Tetragonal CaIn2Ir4Ge4 from first principles

The starting structure is a guess, made by putting other elements into another crystal's structure, and relaxing or resizing it with learned potentials.

How was it computed?
We optimised the atoms and lattice with plane-wave r2SCAN in our DFT code, keeping the symmetry. We then ran the hybrid HSE06 (our DFT code) on the result. For comparison we relaxed it with PBEsol (our DFT code) and the machine-learned potential PET-OMAD-S.

Computing times, on virtual CPUs of a shared AMD EPYC server
Method | k-points | One run
r2SCAN (our DFT code) | 6×6×6 | 96 s on 1 CPU
r2SCAN (VASP) | 6×6×6 | not given
PBEsol (our DFT code) | 6×6×6 | 68 s on 1 CPU
r2SCAN+D3(BJ) (our DFT code) | 6×6×6 | 62 s on 1 CPU
HSE06 (our DFT code) | 3×3×3 | 53 s on 2 CPUs
PET-OMAD-S | n/a | under 1 s on 1 CPU
One run is the wall time to compute the 11-atom cell from scratch, at fixed geometry with those k-points, plus any analysis of its bands, orbitals and charges, which differs between methods.

Spin-orbit coupling is left out of the properties listed below, though the crystal holds Ir.

What does the calculation predict?
Property | r2SCAN | HSE06 | PBEsol | PET-OMAD-S
Band gap (eV) | 0.15 | 0.33 | 0.12 | n/a
Formation energy (eV/atom) | −0.528 | n/a | −0.472 | −0.461
Volume per atom (Å³) | 18.96 | n/a | 18.78 | 18.79
Bulk modulus (GPa) | n/a | n/a | 149 | 145
Shear modulus (GPa) | n/a | n/a | 80 | 65
Debye temperature from elasticity (K) | n/a | n/a | 342 | 308
Highest phonon at Γ (cm⁻¹) | n/a | n/a | 306 | 303

What is known of its stability?
At 0 K, PBEsol finds no imaginary vibration at the zone centre.

Where are the atoms?
{"space_group": "I-42m (No. 121)", "abc_angstrom": [6.902, 6.902, 8.756], "angles": [90, 90, 90], "sites": [["Ca", "2a", 0, 0, 0], ["Ge", "8i", 0.3192, 0.3192, 0.1959], ["In", "4c", 0, 0.5, 0], ["Ir", "8i", 0.1598, 0.1598, 0.3988]]}